Relaxed structures: TiCoGe2

One point defect at a time was put into TiCoGe2: Ti vacancy; Ge vacancy (4-fold site). The perfect cell has 32 atoms. Its lattice was held, and the atoms relaxed.

TiCoGe2 (P4/nmm), relaxed in PBEsol:
{"group": "P4/nmm", "origin": 2, "cell": {"a": 3.691, "c": 8.241}, "sites": [["Co", "2a", 0.25, 0.75, 0], ["Ge", "2b", 0.25, 0.75, 0.5], ["Ge", "2c", 0.25, 0.25, 0.8257], ["Ti", "2c", 0.25, 0.25, 0.2489]]}

A neutral Ti vacancy in TiCoGe2 (P4/nmm), 32-atom cell, relaxed in r2SCAN:
{"group": "I4mm", "cell": {"a": 7.407, "c": 16.696}, "sites": [["Co", "8d", 0, 0.2494, 0.5034], ["Co", "8d", 0, 0.2536, 0.9985], ["Ge", "2a", 0, 0, 0.4174], ["Ge", "2a", 0, 0, 0.9164], ["Ge", "4b", 0, 0.5, 0.4148], ["Ge", "8c", 0.2401, 0.2401, 0.0863], ["Ge", "8d", 0, 0.2487, 0.7505], ["Ge", "8d", 0, 0.2487, 0.2467], ["Ti", "2a", 0, 0, 0.6212], ["Ti", "4b", 0, 0.5, 0.1242], ["Ti", "8c", 0.2459, 0.2459, 0.3752]]}

A neutral Ti vacancy in TiCoGe2 (P4/nmm), 32-atom cell, relaxed in PBEsol:
{"group": "I4mm", "cell": {"a": 7.381, "c": 16.481}, "sites": [["Co", "8d", 0, 0.2495, 0.5036], ["Co", "8d", 0, 0.2533, 0.9984], ["Ge", "2a", 0, 0, 0.4153], ["Ge", "2a", 0, 0, 0.9137], ["Ge", "4b", 0, 0.5, 0.4127], ["Ge", "8c", 0.2396, 0.2396, 0.0886], ["Ge", "8d", 0, 0.2487, 0.2464], ["Ge", "8d", 0, 0.2487, 0.7506], ["Ti", "2a", 0, 0, 0.6205], ["Ti", "4b", 0, 0.5, 0.1232], ["Ti", "8c", 0.2457, 0.2457, 0.376]]}

A neutral Ge vacancy (4-fold site) in TiCoGe2 (P4/nmm), 32-atom cell, relaxed in r2SCAN:
{"group": "I4mm", "cell": {"a": 7.407, "c": 16.696}, "sites": [["Co", "8d", 0, 0.2379, 0.4931], ["Co", "8d", 0, 0.2482, 0.9999], ["Ge", "2a", 0, 0, 0.9142], ["Ge", "4b", 0, 0.5, 0.4172], ["Ge", "8c", 0.2471, 0.2471, 0.5833], ["Ge", "8d", 0, 0.2464, 0.252], ["Ge", "8d", 0, 0.2512, 0.7518], ["Ti", "2a", 0, 0, 0.1237], ["Ti", "2a", 0, 0, 0.625], ["Ti", "4b", 0, 0.5, 0.1242], ["Ti", "8c", 0.2428, 0.2428, 0.3802]]}

A neutral Ge vacancy (4-fold site) in TiCoGe2 (P4/nmm), 32-atom cell, relaxed in PBEsol:
{"group": "I4mm", "cell": {"a": 7.381, "c": 16.481}, "sites": [["Co", "8d", 0, 0.2372, 0.4935], ["Co", "8d", 0, 0.2481, 0.9997], ["Ge", "2a", 0, 0, 0.9116], ["Ge", "4b", 0, 0.5, 0.4151], ["Ge", "8c", 0.2477, 0.2477, 0.5856], ["Ge", "8d", 0, 0.2466, 0.2517], ["Ge", "8d", 0, 0.2514, 0.7518], ["Ti", "2a", 0, 0, 0.1225], ["Ti", "2a", 0, 0, 0.6243], ["Ti", "4b", 0, 0.5, 0.1231], ["Ti", "8c", 0.2426, 0.2426, 0.3807]]}
